Relaxed structures: Cu2In2SiGeSe8

In Cu2In2SiGeSe8, every In atom was replaced by Al, Sc, Ga or Tl. Each began in the structure of Cu2In2SiGeSe8, and the atoms and the lattice relaxed within its symmetry.

Cu2In2SiGeSe8 (C2), relaxed in r2SCAN (VASP):
{"group": "C2", "cell": {"a": 8.234, "b": 10.52, "c": 8.233, "beta": 90.01}, "sites": [["Cu", "4c", 0.246, 0.7502, 0.7487], ["Ge", "2a", 0, 0.0013, 0], ["In", "4c", 0.2488, 0.7499, 0.2526], ["Se", "4c", 0.0144, 0.8885, 0.7494], ["Se", "4c", 0.0148, 0.3865, 0.2615], ["Se", "4c", 0.2395, 0.6092, 0.5149], ["Se", "4c", 0.2491, 0.1158, 0.0145], ["Si", "2b", 0, 0.4984, 0.5]]}

Cu2Al2SiGeSe8 (C2), relaxed in PBEsol (VASP):
{"group": "C2", "cell": {"a": 7.835, "b": 10.431, "c": 7.835, "beta": 90.01}, "sites": [["Al", "4c", 0.2484, 0.75, 0.2471], ["Cu", "4c", 0.2467, 0.75, 0.7512], ["Ge", "2b", 0, 0.4986, 0.5], ["Se", "4c", 0.0014, 0.6161, 0.7626], ["Se", "4c", 0.0015, 0.1174, 0.2504], ["Se", "4c", 0.2388, 0.8799, 0.5011], ["Se", "4c", 0.2485, 0.3866, 0.0018], ["Si", "2a", 0, 0.0015, 0]]}

Cu2Sc2SiGeSe8 (C2), relaxed in PBEsol (VASP):
{"group": "C2", "cell": {"a": 8.224, "b": 10.369, "c": 8.21, "beta": 90.04}, "sites": [["Cu", "4c", 0.2452, 0.7501, 0.7524], ["Ge", "2b", 0, 0.4972, 0.5], ["Sc", "4c", 0.2493, 0.7497, 0.246], ["Se", "4c", 0.0129, 0.614, 0.75], ["Se", "4c", 0.0152, 0.1172, 0.2385], ["Se", "4c", 0.2387, 0.8889, 0.9855], ["Se", "4c", 0.2492, 0.3801, 0.4871], ["Si", "2a", 0, 0.0028, 0]]}

Cu2Ga2SiGeSe8 (C2), relaxed in PBEsol (VASP):
{"group": "C2", "cell": {"a": 7.839, "b": 10.413, "c": 7.839, "beta": 90.01}, "sites": [["Cu", "4c", 0.2469, 0.75, 0.7512], ["Ga", "4c", 0.248, 0.75, 0.2476], ["Ge", "2b", 0, 0.4987, 0.5], ["Se", "4c", 0.0029, 0.1162, 0.2515], ["Se", "4c", 0.0031, 0.6148, 0.7638], ["Se", "4c", 0.2376, 0.8812, 0.5028], ["Se", "4c", 0.2474, 0.3878, 0.0032], ["Si", "2a", 0, 0.0014, 0]]}

Cu2Tl2SiGeSe8 (C2), relaxed in PBEsol (VASP):
{"group": "C2", "cell": {"a": 8.237, "b": 10.453, "c": 8.235, "beta": 90.01}, "sites": [["Cu", "4c", 0.2464, 0.75, 0.7515], ["Ge", "2b", 0, 0.4985, 0.5], ["Se", "4c", 0.0228, 0.6069, 0.7548], ["Se", "4c", 0.0229, 0.1095, 0.2422], ["Se", "4c", 0.2432, 0.8949, 0.9774], ["Se", "4c", 0.2467, 0.8887, 0.523], ["Si", "2a", 0, 0.0016, 0], ["Tl", "4c", 0.2482, 0.7499, 0.2481]]}

Cu2Tl2SiGeSe8 (C2), held on the lattice of Cu2In2SiGeSe8, relaxed in r2SCAN (VASP):
{"group": "C2", "cell": {"a": 8.231, "b": 10.517, "c": 8.229, "beta": 90.01}, "sites": [["Cu", "4c", 0.2462, 0.7502, 0.7486], ["Ge", "2a", 0, 0.0012, 0], ["Se", "4c", 0.0213, 0.8923, 0.7478], ["Se", "4c", 0.0218, 0.3902, 0.2601], ["Se", "4c", 0.2408, 0.6057, 0.5216], ["Se", "4c", 0.2492, 0.6118, 0.9782], ["Si", "2b", 0, 0.4985, 0.5], ["Tl", "4c", 0.2488, 0.7499, 0.252]]}

Cu2Tl2SiGeSe8 (C2), held on the lattice of Cu2In2SiGeSe8, relaxed in PBEsol (VASP):
{"group": "C2", "cell": {"a": 8.124, "b": 10.464, "c": 8.123, "beta": 90.0}, "sites": [["Cu", "4c", 0.2459, 0.75, 0.7511], ["Ge", "2b", 0, 0.4985, 0.5], ["Se", "4c", 0.0228, 0.6055, 0.7587], ["Se", "4c", 0.023, 0.1085, 0.2458], ["Se", "4c", 0.2425, 0.8901, 0.5229], ["Se", "4c", 0.2467, 0.896, 0.9772], ["Si", "2a", 0, 0.0017, 0], ["Tl", "4c", 0.248, 0.7499, 0.2481]]}
